Relaxed structures from a DFT study of Mo(NH)(CO)3 adsorbed on Mo/N-terminated β-Mo2N(001)

They can include metastable forms and reference structures, such as a clean host or a free molecule. Learned potentials proposed many of the starting structures, and made any amorphous part.

A slab (C3HMo73N37O3), relaxed in rev-vdW-DF2 with the first 72 atoms held:
117
Lattice="12.0037 0 0 -3.0009 9.0027 0 0 0 27.5" pbc="T T F"
Mo 1.511 1.5 6
Mo 7.512 1.5 6
Mo -1.49 4.501 6
Mo 4.511 4.501 6
Mo 1.51 7.502 6
Mo 7.512 7.502 6
N 0.01 0 6.094
N 6.012 0 6.094
N 3.011 3.001 6.094
N 9.013 3.001 6.094
N 0.01 6.002 6.094
N 6.012 6.002 6.094
Mo 4.511 1.5 6.189
Mo 10.513 1.5 6.189
Mo 1.511 4.501 6.189
Mo 7.512 4.501 6.189
Mo -1.49 7.502 6.189
Mo 4.511 7.502 6.189
Mo 3.011 0 7.997
Mo 9.013 0 7.997
Mo 0.01 3.001 7.997
Mo 6.012 3.001 7.997
Mo 3.011 6.002 7.997
Mo 9.013 6.002 7.997
N 1.511 1.5 8.091
N 7.512 1.5 8.091
N -1.49 4.501 8.091
N 4.511 4.501 8.091
N 1.51 7.502 8.091
N 7.512 7.502 8.091
Mo 0.01 0 8.185
Mo 6.012 0 8.185
Mo 3.011 3.001 8.185
Mo 9.013 3.001 8.185
Mo 0.01 6.002 8.185
Mo 6.012 6.002 8.185
Mo 4.511 1.5 9.993
Mo 10.513 1.5 9.993
Mo 1.511 4.501 9.993
Mo 7.512 4.501 9.993
Mo -1.49 7.502 9.993
Mo 4.511 7.502 9.993
N 3.011 0 10.088
N 9.013 0 10.088
N 0.01 3.001 10.088
N 6.012 3.001 10.088
N 3.011 6.002 10.088
N 9.013 6.002 10.088
Mo 1.511 1.5 10.182
Mo 7.512 1.5 10.182
Mo -1.49 4.501 10.182
Mo 4.511 4.501 10.182
Mo 1.51 7.502 10.182
Mo 7.512 7.502 10.182
Mo 0.01 0 11.99
Mo 6.012 0 11.99
Mo 3.011 3.001 11.99
Mo 9.013 3.001 11.99
Mo 0.01 6.002 11.99
Mo 6.012 6.002 11.99
N 4.511 1.5 12.084
N 10.513 1.5 12.084
N 1.511 4.501 12.084
N 7.512 4.501 12.084
N -1.49 7.502 12.084
N 4.511 7.502 12.084
Mo 3.011 0 12.178
Mo 9.013 0 12.178
Mo 0.01 3.001 12.178
Mo 6.012 3.001 12.178
Mo 3.011 6.002 12.178
Mo 9.013 6.002 12.178
Mo -1.483 4.487 13.879
N 6.015 6.001 14.039
N -2.981 8.999 14.048
N 3.024 2.988 14.07
N 9.03 3.011 14.059
N 0.013 5.993 14.084
Mo 7.458 7.552 14.07
N 3.018 8.996 14.08
Mo 1.53 1.479 14.176
Mo 7.503 1.528 14.159
Mo 10.483 1.473 14.243
Mo 7.466 4.448 14.245
Mo 4.535 4.521 14.195
Mo 1.478 7.487 14.199
Mo -1.412 7.575 14.238
Mo 4.504 1.476 14.274
Mo 1.537 4.503 14.256
Mo 4.531 7.477 14.282
N 10.492 4.515 15.896
Mo 0.05 0.038 16.035
Mo 9.011 0.009 15.971
Mo 5.984 2.976 15.979
Mo 3.042 5.991 15.994
Mo 8.988 6.035 16.008
Mo 0.019 8.997 16.018
Mo 8.95 2.851 16.081
Mo 3.006 2.986 16.061
Mo 0.071 3.12 16.065
Mo 6.125 5.904 16.122
Mo 0.102 5.999 16.145
Mo 3.011 8.945 16.065
N 7.477 7.603 16.191
N 7.422 1.446 16.346
N 4.508 4.495 16.348
N 1.548 1.494 16.365
N 1.541 7.505 16.404
N 0.154 4.499 17.699
C 8.093 5.469 17.785
Mo 10.027 4.498 17.956
O 6.925 5.608 18.192
H 0.876 4.477 18.427
C 8.97 2.983 18.695
O 8.377 2.181 19.307
C 9.908 4.941 19.927
O 9.779 5.186 21.048

A slab (C3HMo73N37O3), relaxed in rev-vdW-DF2 with the first 72 atoms held:
117
Lattice="12.0037 0 0 -3.0009 9.0027 0 0 0 27.5" pbc="T T F"
Mo 1.511 1.5 6
Mo 7.512 1.5 6
Mo -1.49 4.501 6
Mo 4.511 4.501 6
Mo 1.51 7.502 6
Mo 7.512 7.502 6
N 0.01 0 6.094
N 6.012 0 6.094
N 3.011 3.001 6.094
N 9.013 3.001 6.094
N 0.01 6.002 6.094
N 6.012 6.002 6.094
Mo 4.511 1.5 6.189
Mo 10.513 1.5 6.189
Mo 1.511 4.501 6.189
Mo 7.512 4.501 6.189
Mo -1.49 7.502 6.189
Mo 4.511 7.502 6.189
Mo 3.011 0 7.997
Mo 9.013 0 7.997
Mo 0.01 3.001 7.997
Mo 6.012 3.001 7.997
Mo 3.011 6.002 7.997
Mo 9.013 6.002 7.997
N 1.511 1.5 8.091
N 7.512 1.5 8.091
N -1.49 4.501 8.091
N 4.511 4.501 8.091
N 1.51 7.502 8.091
N 7.512 7.502 8.091
Mo 0.01 0 8.185
Mo 6.012 0 8.185
Mo 3.011 3.001 8.185
Mo 9.013 3.001 8.185
Mo 0.01 6.002 8.185
Mo 6.012 6.002 8.185
Mo 4.511 1.5 9.993
Mo 10.513 1.5 9.993
Mo 1.511 4.501 9.993
Mo 7.512 4.501 9.993
Mo -1.49 7.502 9.993
Mo 4.511 7.502 9.993
N 3.011 0 10.088
N 9.013 0 10.088
N 0.01 3.001 10.088
N 6.012 3.001 10.088
N 3.011 6.002 10.088
N 9.013 6.002 10.088
Mo 1.511 1.5 10.182
Mo 7.512 1.5 10.182
Mo -1.49 4.501 10.182
Mo 4.511 4.501 10.182
Mo 1.51 7.502 10.182
Mo 7.512 7.502 10.182
Mo 0.01 0 11.99
Mo 6.012 0 11.99
Mo 3.011 3.001 11.99
Mo 9.013 3.001 11.99
Mo 0.01 6.002 11.99
Mo 6.012 6.002 11.99
N 4.511 1.5 12.084
N 10.513 1.5 12.084
N 1.511 4.501 12.084
N 7.512 4.501 12.084
N -1.49 7.502 12.084
N 4.511 7.502 12.084
Mo 3.011 0 12.178
Mo 9.013 0 12.178
Mo 0.01 3.001 12.178
Mo 6.012 3.001 12.178
Mo 3.011 6.002 12.178
Mo 9.013 6.002 12.178
Mo 10.489 4.518 13.924
N 3.021 2.988 14.036
N 8.977 3.018 14.04
N 0.005 0.001 14.057
N 6.009 0 14.078
Mo 1.57 1.445 14.114
N 0.01 5.986 14.108
N 5.99 6.031 14.058
Mo 10.438 1.445 14.199
Mo 7.525 1.509 14.194
Mo 4.492 4.499 14.159
Mo 7.456 4.476 14.231
Mo 1.58 4.579 14.23
Mo -1.504 7.513 14.24
Mo 1.523 7.467 14.192
Mo 7.5 7.533 14.179
Mo 4.501 1.514 14.279
Mo 4.467 7.466 14.275
Mo -0.004 2.927 15.9
Mo 3.012 0.008 15.989
Mo 6.016 3.018 16.001
N -1.483 4.482 15.954
Mo 3.03 6.03 15.995
Mo 6.09 5.958 16.043
Mo 6.001 0.027 16.066
Mo 9.089 0.058 16.079
Mo 11.893 0.08 16.086
Mo 9.007 2.879 16.085
Mo 2.96 3.099 16.086
Mo 9.106 6.045 16.053
N 1.567 1.447 16.246
Mo 0.006 6.15 16.166
N 4.534 4.525 16.306
N 7.507 7.47 16.328
N 7.453 1.486 16.387
N 1.568 7.538 16.396
C 10.512 2.188 17.375
O 10.569 0.855 17.63
N -1.542 6.257 17.661
O 2.219 3.816 18.042
C 0.997 3.999 17.964
Mo -0.894 4.219 18.015
H -1.615 7.023 18.34
C -0.651 4.034 20.007
O -0.459 3.903 21.142

A slab (C3HMo73N37O3), relaxed in rev-vdW-DF2 with the first 72 atoms held:
117
Lattice="12.0037 0 0 -3.0009 9.0027 0 0 0 27.5" pbc="T T F"
Mo 1.511 1.5 6
Mo 7.512 1.5 6
Mo -1.49 4.501 6
Mo 4.511 4.501 6
Mo 1.51 7.502 6
Mo 7.512 7.502 6
N 0.01 0 6.094
N 6.012 0 6.094
N 3.011 3.001 6.094
N 9.013 3.001 6.094
N 0.01 6.002 6.094
N 6.012 6.002 6.094
Mo 4.511 1.5 6.189
Mo 10.513 1.5 6.189
Mo 1.511 4.501 6.189
Mo 7.512 4.501 6.189
Mo -1.49 7.502 6.189
Mo 4.511 7.502 6.189
Mo 3.011 0 7.997
Mo 9.013 0 7.997
Mo 0.01 3.001 7.997
Mo 6.012 3.001 7.997
Mo 3.011 6.002 7.997
Mo 9.013 6.002 7.997
N 1.511 1.5 8.091
N 7.512 1.5 8.091
N -1.49 4.501 8.091
N 4.511 4.501 8.091
N 1.51 7.502 8.091
N 7.512 7.502 8.091
Mo 0.01 0 8.185
Mo 6.012 0 8.185
Mo 3.011 3.001 8.185
Mo 9.013 3.001 8.185
Mo 0.01 6.002 8.185
Mo 6.012 6.002 8.185
Mo 4.511 1.5 9.993
Mo 10.513 1.5 9.993
Mo 1.511 4.501 9.993
Mo 7.512 4.501 9.993
Mo -1.49 7.502 9.993
Mo 4.511 7.502 9.993
N 3.011 0 10.088
N 9.013 0 10.088
N 0.01 3.001 10.088
N 6.012 3.001 10.088
N 3.011 6.002 10.088
N 9.013 6.002 10.088
Mo 1.511 1.5 10.182
Mo 7.512 1.5 10.182
Mo -1.49 4.501 10.182
Mo 4.511 4.501 10.182
Mo 1.51 7.502 10.182
Mo 7.512 7.502 10.182
Mo 0.01 0 11.99
Mo 6.012 0 11.99
Mo 3.011 3.001 11.99
Mo 9.013 3.001 11.99
Mo 0.01 6.002 11.99
Mo 6.012 6.002 11.99
N 4.511 1.5 12.084
N 10.513 1.5 12.084
N 1.511 4.501 12.084
N 7.512 4.501 12.084
N -1.49 7.502 12.084
N 4.511 7.502 12.084
Mo 3.011 0 12.178
Mo 9.013 0 12.178
Mo 0.01 3.001 12.178
Mo 6.012 3.001 12.178
Mo 3.011 6.002 12.178
Mo 9.013 6.002 12.178
Mo 7.53 1.476 13.931
N 6.015 5.984 14.043
N 3.022 8.979 14.041
N 2.999 3.001 14.057
N 9.015 2.981 14.107
Mo 4.443 4.556 14.102
N 0.003 6 14.075
N -2.978 8.98 14.057
Mo 4.464 1.43 14.198
Mo 1.527 1.506 14.177
Mo 10.47 4.508 14.192
Mo 7.594 4.566 14.237
Mo 4.499 7.438 14.236
Mo 1.509 7.53 14.188
Mo 7.518 7.466 14.167
Mo 10.53 1.485 14.258
Mo 1.528 4.507 14.261
Mo -1.53 7.454 14.26
Mo 5.935 2.988 15.905
Mo 0.011 0 16.045
N 7.503 1.498 15.962
Mo 0.027 3.021 15.986
Mo 3.01 6 15.995
Mo 9.052 6.019 16.004
Mo 3.06 0.084 16.066
Mo 9.084 0.102 16.06
Mo 3.095 2.882 16.09
Mo 0.042 5.989 16.062
Mo 6.095 5.983 16.084
Mo 2.89 8.986 16.083
Mo 9.153 2.996 16.168
N 4.466 4.558 16.228
N 1.446 1.514 16.323
N 7.55 7.501 16.324
N -1.443 4.545 16.395
N 1.469 7.464 16.384
C 5.199 1.485 17.379
O 3.864 1.536 17.62
N 9.264 1.465 17.673
Mo 7.217 2.102 18.016
C 6.98 3.995 17.974
O 6.777 5.211 18.053
H 10.032 1.419 18.351
C 7.001 2.352 20.006
O 6.841 2.55 21.136

A slab (C3HMo73N37O3), relaxed in rev-vdW-DF2 with the first 72 atoms held:
117
Lattice="12.0037 0 0 -3.0009 9.0027 0 0 0 27.5" pbc="T T F"
Mo 1.511 1.5 6
Mo 7.512 1.5 6
Mo -1.49 4.501 6
Mo 4.511 4.501 6
Mo 1.51 7.502 6
Mo 7.512 7.502 6
N 0.01 0 6.094
N 6.012 0 6.094
N 3.011 3.001 6.094
N 9.013 3.001 6.094
N 0.01 6.002 6.094
N 6.012 6.002 6.094
Mo 4.511 1.5 6.189
Mo 10.513 1.5 6.189
Mo 1.511 4.501 6.189
Mo 7.512 4.501 6.189
Mo -1.49 7.502 6.189
Mo 4.511 7.502 6.189
Mo 3.011 0 7.997
Mo 9.013 0 7.997
Mo 0.01 3.001 7.997
Mo 6.012 3.001 7.997
Mo 3.011 6.002 7.997
Mo 9.013 6.002 7.997
N 1.511 1.5 8.091
N 7.512 1.5 8.091
N -1.49 4.501 8.091
N 4.511 4.501 8.091
N 1.51 7.502 8.091
N 7.512 7.502 8.091
Mo 0.01 0 8.185
Mo 6.012 0 8.185
Mo 3.011 3.001 8.185
Mo 9.013 3.001 8.185
Mo 0.01 6.002 8.185
Mo 6.012 6.002 8.185
Mo 4.511 1.5 9.993
Mo 10.513 1.5 9.993
Mo 1.511 4.501 9.993
Mo 7.512 4.501 9.993
Mo -1.49 7.502 9.993
Mo 4.511 7.502 9.993
N 3.011 0 10.088
N 9.013 0 10.088
N 0.01 3.001 10.088
N 6.012 3.001 10.088
N 3.011 6.002 10.088
N 9.013 6.002 10.088
Mo 1.511 1.5 10.182
Mo 7.512 1.5 10.182
Mo -1.49 4.501 10.182
Mo 4.511 4.501 10.182
Mo 1.51 7.502 10.182
Mo 7.512 7.502 10.182
Mo 0.01 0 11.99
Mo 6.012 0 11.99
Mo 3.011 3.001 11.99
Mo 9.013 3.001 11.99
Mo 0.01 6.002 11.99
Mo 6.012 6.002 11.99
N 4.511 1.5 12.084
N 10.513 1.5 12.084
N 1.511 4.501 12.084
N 7.512 4.501 12.084
N -1.49 7.502 12.084
N 4.511 7.502 12.084
Mo 3.011 0 12.178
Mo 9.013 0 12.178
Mo 0.01 3.001 12.178
Mo 6.012 3.001 12.178
Mo 3.011 6.002 12.178
Mo 9.013 6.002 12.178
N 0.002 0 14.038
N 3.023 2.994 14.035
N 8.992 3.007 14.046
Mo 10.478 4.53 13.961
Mo 1.564 1.451 14.067
N -0.006 5.997 14.11
N 6.007 6.013 14.072
N 3.004 8.999 14.082
Mo 7.519 1.509 14.18
Mo 10.453 1.455 14.236
Mo 4.5 4.492 14.166
Mo 7.472 4.463 14.243
Mo 1.556 4.562 14.24
Mo 1.52 7.463 14.194
Mo 7.53 7.515 14.19
Mo 4.492 1.513 14.273
Mo -1.523 7.518 14.265
Mo 4.501 7.5 14.284
Mo 0.022 2.943 15.81
Mo 3.005 0.011 15.966
Mo 6.02 3.006 15.988
N 10.512 4.41 16.002
Mo 3.037 6.03 15.981
Mo 5.969 8.986 15.977
Mo 5.972 0.037 16.072
Mo 11.904 0.084 16.089
Mo 8.916 2.946 16.067
Mo 2.972 3.125 16.08
Mo 6.077 5.986 16.059
Mo 9.124 6.04 16.1
N 1.569 1.469 16.187
Mo 0.023 6.152 16.164
N 4.556 4.526 16.321
N 7.464 1.465 16.395
N 1.561 7.535 16.392
N 7.5 7.517 16.355
N -1.518 6.242 17.678
C 11.234 2.155 18.01
Mo -0.865 4.158 18.031
O 2.233 3.799 18.114
C 1.044 4.082 18.074
O 11.401 0.953 18.158
H -1.58 7 18.365
C -0.969 4.002 20.062
O -0.986 3.891 21.21
